Relaxed point defects in La4Bi2O9 (P1)

Each is one defect in a periodic cell, named by the atoms that it adds and removes. Nearby atoms may have rearranged, and its site needn't be the most stable one. Unless it was free, the lattice is the bulk crystal's, which may come from another functional.

La in place of one O atom (Bi8La17O35, charge +2, atomic moments summing to 0.7 μB), loosely relaxed in r2SCAN:
60
Lattice="5.1996 -2.989 8.78 -6.4268 -2.8774 8.8822 0.3745 -11.6774 0.1167" pbc="T T T"
La 0.195 -5.848 0.098
O -0.834 -10.331 1.88
O -0.967 -4.531 1.929
Bi -1.937 -6.169 2.975
La 0.391 -8.86 3.215
La 0.141 -2.852 3.174
O -0.748 -12.766 4.421
O -0.627 -6.991 4.382
O 0.999 -9.98 5.117
O 0.581 -3.862 5.167
La -0.067 -11.669 6.384
La -0.234 -5.755 6.36
Bi 2.24 -3.058 6.549
Bi -3.517 -3.022 6.527
Bi -3.427 -8.926 6.621
Bi 2.478 -8.927 6.582
O -1.732 -10.254 7.45
O -1.939 -4.39 7.369
O -1.652 -13.239 7.522
O 4.11 -10.322 7.47
O 1.155 -7.327 7.545
O 3.881 -4.484 7.461
O -1.784 -7.265 7.56
O -4.467 -13.191 7.693
O 1.341 -13.152 7.674
O 4.215 -13.208 7.725
O 4.012 -7.389 7.736
O -4.68 -7.311 7.801
O -4.669 -4.312 7.85
O 1.149 -4.321 7.93
O -4.537 -10.171 7.969
O 1.348 -10.139 7.956
La -0.452 -8.655 8.63
La -0.653 -2.891 8.707
La 5.153 -3 8.78
La -2.945 -11.797 8.919
La -3.131 -5.851 8.942
La 2.868 -11.752 9.018
La 2.63 -5.905 9.013
O 4.043 -4.467 10.323
O -1.815 -4.267 10.3
O 4.261 -10.367 10.408
O -1.421 -13.127 10.477
O -1.081 -7.274 10.614
O -4.141 -11.235 10.937
O -4.394 -4.948 11
O 1.404 -5.05 11.101
O 1.342 -10.744 11.165
Bi -3.204 -9.251 11.178
Bi -2.853 -14.824 11.555
Bi 3.159 -15.001 11.714
La 0.043 -8.813 12
La -0.61 -5.431 11.998
La -0.147 -12.207 12.207
O -1.637 -15.371 13.194
O -0.677 -10.307 13.454
O -0.104 -7.24 13.578
O 0.744 -13.368 13.889
La -0.764 -14.646 15.327
La -0.956 -8.847 15.375

La in place of one O atom (Bi8La17O35, charge +4, atomic moments summing to 0.7 μB), loosely relaxed in r2SCAN:
60
Lattice="5.1996 -2.989 8.78 -6.4268 -2.8774 8.8822 0.3745 -11.6774 0.1167" pbc="T T T"
O -0.737 -7.486 1.595
O -0.763 -10.404 1.951
O -0.562 -4.628 1.978
Bi -1.4 -6.191 3.049
La 0.669 -9.011 3.17
La 0.183 -2.772 3.228
O 0.021 -6.988 4.317
O -0.763 -12.688 4.402
O 1.04 -10.026 5.113
O 0.504 -3.88 5.184
La -0.094 -11.676 6.414
La -0.224 -5.783 6.42
Bi -3.588 -2.991 6.494
Bi 2.166 -3.024 6.548
Bi -3.451 -8.92 6.57
Bi 2.434 -8.915 6.579
O -2.023 -4.397 7.296
O 3.809 -4.438 7.415
O -1.7 -13.214 7.512
O 4.069 -10.295 7.472
O -4.727 -7.311 7.45
O -1.703 -10.324 7.566
O 1.129 -7.357 7.617
O -1.806 -7.292 7.614
O 1.301 -13.153 7.72
O 4.14 -13.159 7.73
O -4.527 -13.135 7.7
O 3.993 -7.328 7.718
O -4.768 -4.291 7.829
O 1.352 -10.157 7.949
O 1.112 -4.338 7.936
O -4.495 -10.143 8.001
La -0.447 -8.735 8.696
La 5.101 -2.972 8.734
La -0.721 -2.901 8.675
La -3.235 -5.839 8.791
La -2.972 -11.806 8.899
La 2.824 -11.736 9.035
La 2.587 -5.892 8.996
O -1.792 -4.419 10.229
O 4.066 -4.518 10.291
O -1.572 -13.295 10.421
O -0.97 -7.609 10.819
O -4.264 -5.226 11.03
O 0.8 -10.696 11.077
O 1.487 -5.337 11.18
O -3.556 -11.18 11.339
Bi -2.843 -15.011 11.515
Bi 3.166 -15.051 11.656
Bi -3.011 -9.127 11.701
La -0.601 -5.511 11.97
La -0.752 -12.019 12.14
La 0.535 -8.683 12.104
O -1.389 -9.792 12.964
O -1.556 -15.428 13.14
O -0.052 -7.163 13.687
O 0.205 -12.846 13.99
La -0.837 -14.617 15.291
La -1.115 -8.723 15.274
La -1.026 -11.688 17.598

Bi in place of one O atom (Bi9La16O35, charge +1), loosely relaxed in r2SCAN:
60
Lattice="5.1996 -2.989 8.78 -6.4268 -2.8774 8.8822 0.3745 -11.6774 0.1167" pbc="T T T"
O -0.981 -1.33 1.568
O -0.794 -10.08 1.769
O -0.913 -4.372 1.82
La 0.151 -8.42 2.987
La 0.196 -2.902 3.192
Bi 2.539 -10.375 4.332
O -1.147 -6.929 4.394
O -0.816 -12.863 4.513
O 0.714 -4.089 5.106
La -0.235 -5.87 6.423
La -0.145 -11.842 6.533
Bi -3.37 -8.887 6.526
Bi 2.265 -3.119 6.527
Bi -3.534 -3.054 6.566
Bi 2.646 -8.804 6.849
O -1.828 -4.472 7.388
O 4.009 -4.472 7.404
O -1.69 -10.321 7.456
O -4.502 -13.099 7.57
O 4.205 -13.148 7.613
O 4.157 -10.224 7.584
O 4.084 -7.431 7.632
O -4.596 -7.334 7.623
O 1.341 -13.251 7.703
O -1.64 -7.372 7.697
O -1.578 -13.16 7.796
O -4.476 -10.167 7.832
O 1.306 -10.238 7.84
O 1.269 -7.393 7.828
O 1.23 -4.392 7.932
O -4.59 -4.248 8.008
La -0.591 -2.988 8.814
La -0.431 -8.884 8.904
La -3.041 -5.949 8.944
La 2.857 -11.757 8.987
La -3.047 -11.675 8.953
La 2.837 -5.877 9.039
La -6.058 -8.764 9.09
O 4.03 -10.132 10.337
O -1.523 -4.625 10.28
O -1.771 -10.326 10.431
O -4.686 -10.214 10.689
O -1.535 -7.548 10.697
O -1.285 -13.484 10.76
O 1.425 -10.706 11.068
O -4.162 -5.354 11.108
O 1.625 -5.109 11.111
Bi -2.459 -15.254 11.669
Bi 3.218 -15.043 11.736
Bi 2.787 -9.077 11.667
Bi -2.842 -9.023 11.711
La -0.327 -5.976 11.995
La -0.465 -11.698 12.062
O -1.178 -15.937 13.202
O -1.565 -9.837 13.238
O 0.355 -12.82 13.879
O 0.273 -7.141 13.888
La -0.796 -14.553 15.16
La -0.83 -8.769 15.222
La -0.854 -17.416 17.699

Bi in place of one O atom (Bi9La16O35, charge +3), loosely relaxed in r2SCAN:
60
Lattice="5.1996 -2.989 8.78 -6.4268 -2.8774 8.8822 0.3745 -11.6774 0.1167" pbc="T T T"
La 0.174 -5.688 0.074
O -0.9 -7.126 1.712
O -0.8 -10.161 1.782
La 0.327 -8.707 3.23
La -0.238 -2.863 3.2
O -1.055 -12.743 4.446
O -1.087 -7.055 4.5
O 0.834 -4.414 4.784
O 0.853 -9.824 5.149
La -0.274 -11.476 6.355
La -0.321 -5.928 6.386
Bi 2.454 -8.913 6.618
Bi -3.386 -8.822 6.658
Bi -3.565 -3.049 6.653
Bi 2.222 -13.897 6.842
O 4.071 -4.475 7.299
O -1.749 -10.208 7.494
O 4.151 -10.245 7.582
O 1.188 -7.302 7.614
O 4.067 -7.332 7.563
O -1.756 -4.489 7.567
O -4.474 -13.098 7.651
O 3.994 -13.113 7.658
O -1.745 -7.343 7.697
O -4.629 -7.242 7.691
O -1.285 -13.064 7.905
O 1.334 -10.25 7.94
O 1.362 -3.776 8.04
O -4.461 -10.074 8.062
O -4.592 -4.251 8.103
La 5.493 -14.608 8.758
La 2.769 -5.793 8.813
La -0.388 -8.758 8.906
La -2.92 -11.728 9.047
La -3.047 -5.961 9.026
La -0.69 -3.01 9.042
La 2.97 -11.531 9.231
O 4.119 -4.334 10.302
O -1.471 -10.312 10.359
O 4.055 -7.295 10.528
O -1.882 -4.455 10.468
O -1.481 -7.414 10.664
O 1.375 -4.931 10.873
O -1.433 -13.371 10.954
O -4.077 -11.064 11.163
O 1.631 -10.793 11.163
Bi 3.076 -14.916 11.571
Bi -2.837 -9.267 11.577
Bi 2.925 -9.14 11.783
O -4.302 -5.456 11.75
Bi -2.676 -14.975 11.885
La -0.407 -5.836 11.985
La -0.338 -11.656 12.12
O -1.632 -9.9 13.184
O -1.457 -15.812 13.376
Bi -3.577 -6.637 13.416
O 0.256 -12.837 13.983
O 0.246 -6.901 13.953
La -0.861 -8.76 15.188
La -0.695 -14.475 15.3

Bi in place of one O atom (Bi9La16O35, charge +5), loosely relaxed in r2SCAN:
60
Lattice="5.1996 -2.989 8.78 -6.4268 -2.8774 8.8822 0.3745 -11.6774 0.1167" pbc="T T T"
La 0.338 -11.616 0.215
O -0.933 -7.17 1.71
O -0.909 -10.246 1.951
La -0.457 -2.908 3.198
La 0.21 -8.711 3.324
O 1.055 -4.456 4.308
O -1.157 -7.104 4.545
O -1.066 -12.767 4.562
O 0.923 -9.931 5.136
La 0.045 -11.569 6.384
La -0.36 -5.969 6.45
Bi 2.505 -8.851 6.582
Bi -3.395 -8.851 6.723
Bi -3.661 -3.035 6.652
Bi 2.302 -2.832 6.777
O 3.879 -4.291 7.408
O 4.158 -10.2 7.535
O -1.838 -4.396 7.542
O 1.151 -7.387 7.611
O -4.674 -7.245 7.555
O 4.04 -7.24 7.594
O -1.556 -10.511 7.653
O 1.089 -4.392 7.667
O 4.185 -13.151 7.751
O -4.403 -13.089 7.845
O 1.398 -10.155 7.917
O -1.689 -7.333 7.92
O 1.217 -13.185 7.968
O -4.748 -4.28 7.982
O -4.458 -10.041 8.185
La -0.357 -8.904 8.921
La 5.299 -8.661 8.89
La 2.618 -5.863 8.865
La -3.196 -5.88 8.962
La 2.877 -11.623 9.121
La -0.409 -3.24 9.062
La -2.989 -11.63 9.204
O 3.87 -4.351 10.372
O -1.591 -10.149 10.541
O 3.788 -7.343 10.521
O -1.993 -4.418 10.466
O -1.4 -13.255 10.631
O 1.001 -4.57 10.657
O 1.542 -10.792 11.051
O -2.294 -7.251 11.109
O -4.735 -5.259 11.134
O -4.099 -11.283 11.265
Bi 3.042 -14.796 11.74
Bi -2.615 -14.647 11.727
Bi 2.873 -9.2 11.771
Bi -2.998 -9.482 11.936
La -0.492 -5.575 12.039
La -0.266 -11.67 12.125
Bi -3.643 -6.318 12.562
O -1.304 -15.37 13.225
O -1.548 -10.078 13.357
O 0.163 -6.726 13.933
O 0.373 -12.745 14.063
La -0.958 -8.719 15.224
La -0.669 -14.459 15.382

Bi in place of one O atom (Bi9La16O35, charge -1), loosely relaxed in r2SCAN:
60
Lattice="5.1996 -2.989 8.78 -6.4268 -2.8774 8.8822 0.3745 -11.6774 0.1167" pbc="T T T"
O -0.972 -1.304 1.622
O -0.972 -4.356 1.892
La 0.093 -8.387 2.954
La 0.248 -2.889 3.225
Bi 1.942 -10.691 4.191
O -1.179 -6.877 4.38
O -1.014 -13.078 4.652
O 0.769 -4.172 5.088
Bi -3.35 -8.868 6.548
La -0.228 -5.873 6.459
Bi 2.271 -3.075 6.509
La -0.22 -11.866 6.566
Bi -3.54 -3.036 6.606
Bi 2.614 -8.81 6.732
O -1.84 -4.454 7.347
O 3.992 -4.389 7.406
O -1.73 -10.338 7.518
O 4.159 -10.19 7.514
O 4.176 -13.113 7.57
O -4.553 -13.046 7.606
O -4.572 -7.313 7.588
O 1.307 -13.236 7.713
O -1.672 -7.413 7.696
O 4.167 -7.304 7.711
O 1.257 -10.225 7.763
O -4.499 -10.126 7.847
O -1.65 -13.184 7.896
O 1.207 -7.324 7.936
O 1.24 -4.348 7.916
O -4.605 -4.21 8.06
La 5.531 -14.467 8.87
La 2.828 -11.693 8.933
La -0.408 -8.886 8.93
La -0.579 -3 8.857
La -3.106 -11.644 9.003
La -3.022 -5.943 8.988
La 2.828 -5.868 9.019
La -6.102 -8.684 9.056
O -1.374 -4.733 10.192
O 3.976 -10.056 10.301
O 4.301 -12.948 10.434
O -1.819 -10.32 10.476
O -4.705 -10.162 10.71
O -1.524 -7.581 10.732
O -1.129 -13.442 10.835
O 1.344 -10.552 10.977
O -4.174 -5.6 11.065
O 1.623 -5.071 11.139
Bi -2.455 -15.201 11.63
Bi -2.891 -8.992 11.741
Bi 2.785 -8.96 11.658
Bi 3.224 -15.099 11.837
La -0.346 -5.948 11.987
La -0.436 -11.616 12.067
O -1.157 -15.906 13.198
O -1.642 -9.841 13.295
O 0.335 -12.782 13.885
O 0.296 -7.146 13.888
La -0.804 -14.533 15.144
La -0.839 -8.73 15.262

Bi in place of one O atom (Bi9La16O35, charge -3), loosely relaxed in r2SCAN:
60
Lattice="5.1996 -2.989 8.78 -6.4268 -2.8774 8.8822 0.3745 -11.6774 0.1167" pbc="T T T"
O -0.805 -7.175 1.693
O -0.548 -10.102 2.012
La -0.167 -2.836 3.247
La 0.346 -8.616 3.43
O -1.248 -6.971 4.443
O 0.746 -4.565 4.595
O -1.772 -2.088 4.732
O 0.459 -9.729 5.444
Bi 2.451 -3.756 5.75
Bi 2.134 -12.55 5.8
La -0.927 -11.754 5.893
La -0.35 -5.886 6.344
Bi -3.353 -3.021 6.524
Bi -3.423 -8.867 6.724
Bi 2.458 -8.898 6.725
O 4.287 -10.226 7.527
O 4.005 -7.31 7.496
O -1.775 -4.459 7.506
O 4.158 -4.405 7.54
O 1.237 -4.29 7.451
O -1.783 -10.315 7.563
O 1.149 -7.251 7.554
O -4.248 -13.072 7.684
O -1.802 -7.345 7.676
O -4.674 -7.227 7.666
O -1.307 -13.13 7.772
O 4.574 -13.044 7.954
O -4.578 -4.3 7.996
O -4.432 -10.04 8.213
O 1.743 -9.783 8.509
La -0.422 -8.783 8.798
La 5.334 -8.661 8.83
La 2.725 -5.738 8.872
La -0.472 -3.055 8.943
La -3.087 -5.855 9.037
La -5.901 -14.51 9.097
La 3.145 -11.717 9.122
La -2.762 -11.805 9.17
O -1.746 -4.428 10.345
O -1.407 -10.247 10.432
O 3.996 -4.245 10.438
O 4.009 -7.294 10.481
O 1.143 -4.748 10.488
O -1.167 -13.199 10.619
O -1.428 -7.433 10.637
O -4.382 -5.17 11.125
Bi 2.837 -14.529 11.245
O 1.824 -11.129 11.247
O -3.945 -11.036 11.437
Bi 2.859 -9.226 11.589
Bi -2.703 -9.185 11.731
Bi -2.76 -15.173 11.909
La -0.326 -5.796 11.892
La -0.235 -11.754 12.078
O -1.187 -15.872 13.214
O -1.39 -9.877 13.22
O 0.349 -7.003 13.821
O 0.284 -12.863 14.034
La -0.797 -8.637 15.225
La -0.676 -14.637 15.327

Bi in place of one O atom (Bi9La16O35, charge +2, atomic moments summing to 0.7 μB), loosely relaxed in r2SCAN:
60
Lattice="5.1996 -2.989 8.78 -6.4268 -2.8774 8.8822 0.3745 -11.6774 0.1167" pbc="T T T"
O -0.952 -1.353 1.551
O -0.813 -10.088 1.767
O -1.096 -4.432 1.852
La 0.16 -8.393 2.965
La 0.062 -2.996 3.226
O -1.09 -6.945 4.376
O -0.658 -12.718 4.459
O 0.58 -4.028 5.183
Bi -3.343 -8.935 6.531
La -0.235 -5.896 6.456
La -0.206 -11.923 6.607
Bi 2.216 -3.105 6.576
Bi 2.674 -8.725 6.709
Bi -3.525 -3.083 6.655
O 3.962 -4.436 7.39
O -1.714 -10.378 7.488
O 1.307 -10.27 7.537
O 4.147 -10.178 7.478
O -1.789 -4.508 7.527
O -4.5 -13.107 7.554
O 4.189 -13.098 7.577
O 4.103 -7.384 7.632
O -4.567 -7.35 7.619
O -1.621 -7.429 7.683
O 1.307 -13.273 7.834
O -4.523 -10.191 7.802
O 1.285 -7.403 7.831
O -1.567 -13.205 7.956
O 1.171 -4.382 7.982
O -4.59 -4.275 8.088
La 2.846 -11.682 8.895
La -0.35 -8.948 8.885
La -0.618 -3.045 8.939
La -3.074 -11.678 9.042
La -6.059 -8.758 9.037
La -2.985 -6.055 8.953
La 2.798 -5.861 9.026
O 4.049 -10.153 10.324
O -1.755 -10.263 10.429
O -1.609 -4.59 10.423
O 1.329 -10.49 10.725
O -4.674 -10.091 10.708
O -1.443 -7.52 10.664
O -1.849 -13.155 10.935
O 1.63 -5.06 11.129
O -4.186 -5.835 11.223
Bi 2.829 -9.024 11.648
Bi 3.276 -14.98 11.697
Bi -2.769 -8.935 11.719
Bi -3.102 -4.048 11.782
La -0.307 -11.535 12.021
La -0.25 -6.024 12.037
Bi -3.266 -12.836 12.636
O -1.428 -9.797 13.22
O -1.71 -4.579 13.268
O 0.458 -12.85 13.753
O 0.371 -7.156 13.936
La -0.773 -14.55 15.108
La -0.803 -8.75 15.271
La -0.882 -17.382 17.678

Bi in place of one O atom (Bi9La16O35, charge -2, atomic moments summing to 0.5 μB), loosely relaxed in r2SCAN:
60
Lattice="5.1996 -2.989 8.78 -6.4268 -2.8774 8.8822 0.3745 -11.6774 0.1167" pbc="T T T"
O -0.813 -7.202 1.698
O -0.62 -10.211 2.095
La -0.1 -2.773 3.181
La 0.349 -8.651 3.394
O -1.823 -1.435 4.273
O -1.223 -7.031 4.457
O 0.595 -4.464 4.646
O 0.49 -9.698 5.434
Bi 2.235 -12.629 5.815
Bi 2.415 -3.823 5.765
La -0.737 -11.637 6.029
La -0.361 -5.926 6.363
Bi -3.436 -3.044 6.542
Bi -3.415 -8.869 6.739
Bi 2.47 -8.913 6.722
O 4.017 -7.335 7.504
O -1.791 -4.467 7.503
O 4.159 -4.413 7.492
O 1.224 -4.316 7.489
O -1.76 -10.281 7.621
O 4.264 -10.225 7.552
O 1.162 -7.278 7.581
O -4.235 -13.117 7.663
O -1.789 -7.349 7.709
O -4.667 -7.234 7.677
O -1.273 -13.143 7.754
O -4.549 -4.268 7.942
O 4.614 -12.996 8.035
O -4.436 -10.07 8.198
O 1.674 -9.872 8.435
La 5.352 -8.682 8.848
La 2.735 -5.787 8.849
La -0.41 -8.768 8.862
La -0.495 -3.059 8.907
La -3.083 -5.868 9.043
La -5.909 -14.522 9.094
La 3.105 -11.716 9.14
La -2.761 -11.81 9.172
O -1.738 -4.438 10.344
O 3.996 -4.287 10.329
O -1.415 -10.259 10.452
O 4.069 -7.291 10.49
O -1.203 -13.222 10.623
O 1.198 -4.814 10.554
O -1.51 -7.431 10.671
O -4.429 -5.078 11.045
O 1.789 -11.071 11.247
Bi 2.903 -14.767 11.424
O -3.955 -11.083 11.379
Bi 2.893 -9.226 11.632
Bi -2.739 -9.219 11.731
Bi -2.711 -15.118 11.881
La -0.368 -5.812 11.913
La -0.243 -11.764 12.084
O -1.13 -15.803 13.191
O -1.424 -9.901 13.225
O 0.308 -6.998 13.84
O 0.297 -12.845 14.048
La -0.817 -8.687 15.208
La -0.678 -14.618 15.341

Bi in place of one La atom (Bi9La15O36, charge +2), loosely relaxed in r2SCAN:
60
Lattice="5.1996 -2.989 8.78 -6.4268 -2.8774 8.8822 0.3745 -11.6774 0.1167" pbc="T T T"
O -1.072 -1.399 1.529
O -0.778 -7.402 1.67
O -1.019 -4.54 1.784
O -0.561 -10.212 2.015
Bi 0.315 -8.73 3.148
La 0.137 -2.944 3.158
O -0.699 -7.26 4.339
O -0.838 -12.944 4.477
O 0.762 -9.788 4.86
O 0.746 -4.083 5.061
La -0.13 -11.684 6.39
La -0.215 -5.841 6.418
Bi 2.269 -3.091 6.526
Bi -3.532 -3.036 6.522
Bi -3.384 -8.868 6.633
Bi 2.521 -8.81 6.558
O 3.988 -4.468 7.413
O -1.82 -4.438 7.422
O -1.676 -10.289 7.485
O 4.115 -10.254 7.46
O 1.369 -13.167 7.621
O -4.441 -13.127 7.609
O 1.222 -7.357 7.637
O 4.037 -7.399 7.568
O 4.259 -13.166 7.741
O -1.538 -13.128 7.685
O -4.631 -7.287 7.676
O -1.696 -7.317 7.69
O 1.348 -10.18 7.767
O 1.197 -4.352 7.911
O -4.453 -10.13 8.017
O -4.595 -4.257 7.958
La -0.426 -8.8 8.842
La -0.238 -14.576 8.899
La 2.861 -11.7 8.908
La -6.209 -8.683 8.897
La -5.994 -14.511 8.956
La -2.91 -11.768 9.014
La -3.058 -5.859 8.988
La 2.759 -5.905 8.959
O -1.684 -4.387 10.346
O -1.681 -10.244 10.395
O -1.348 -13.208 10.674
O -1.603 -7.452 10.717
O 1.627 -10.72 10.962
O -4.318 -5.098 11.12
O 1.522 -5.139 11.123
O -4.312 -11.073 11.222
Bi 3.161 -15.125 11.743
Bi -2.635 -15.006 11.723
Bi 3.115 -9.26 11.711
Bi -2.824 -9.046 11.671
La -0.325 -11.617 12.015
La -0.507 -5.829 12.024
O -1.566 -9.788 13.172
O -1.403 -15.743 13.283
O 0.101 -6.975 13.911
O 0.249 -12.727 13.955
La -0.858 -8.727 15.216
La -0.713 -14.575 15.25

Bi in place of one La atom (Bi9La15O36, charge +1, atomic moments summing to 0.9 μB), loosely relaxed in r2SCAN:
60
Lattice="5.1996 -2.989 8.78 -6.4268 -2.8774 8.8822 0.3745 -11.6774 0.1167" pbc="T T T"
O -0.843 -7.326 1.599
O -0.968 -4.481 1.776
O -0.644 -10.253 1.948
Bi 0.33 -8.752 3.184
La 0.135 -2.922 3.16
O -0.816 -7.127 4.355
O -0.815 -12.886 4.464
O 0.816 -9.857 4.98
O 0.735 -4.065 5.07
La -0.106 -11.671 6.413
La -0.233 -5.846 6.399
Bi 2.266 -3.086 6.519
Bi -3.535 -3.031 6.533
Bi -3.375 -8.867 6.626
Bi 2.493 -8.848 6.559
O 4.125 -10.274 7.435
O 3.985 -4.467 7.407
O -1.831 -4.437 7.419
O -1.669 -10.276 7.491
O 1.378 -13.173 7.635
O -4.436 -13.125 7.632
O 1.21 -7.352 7.627
O 4.044 -7.388 7.567
O 4.269 -13.174 7.712
O -1.547 -13.141 7.691
O -4.625 -7.279 7.654
O -1.708 -7.314 7.689
O 1.367 -10.173 7.848
O 1.201 -4.345 7.91
O -4.442 -10.121 8.019
O -4.598 -4.258 7.959
La -0.424 -8.783 8.85
La -0.237 -14.578 8.892
La -6.009 -14.506 8.958
La -2.904 -11.753 9.025
La 2.901 -11.72 8.958
La -3.065 -5.863 8.987
La 2.76 -5.914 8.956
O -1.685 -4.39 10.34
O 4.127 -4.403 10.302
O -1.626 -10.242 10.393
O -1.351 -13.225 10.672
O -1.608 -7.452 10.7
O 1.627 -10.82 11.02
O 1.52 -5.153 11.101
O -4.312 -5.087 11.117
O -4.218 -11.066 11.194
Bi 3.169 -15.095 11.716
Bi -2.627 -15.004 11.721
Bi 3.074 -9.238 11.664
Bi -2.844 -9.108 11.665
La -0.323 -11.639 12.024
La -0.502 -5.841 12.003
O -1.583 -9.822 13.183
O -1.387 -15.742 13.273
O 0.09 -6.969 13.909
O 0.265 -12.754 13.958
La -0.868 -8.733 15.213
La -0.705 -14.581 15.257
La -1.026 -11.669 17.67
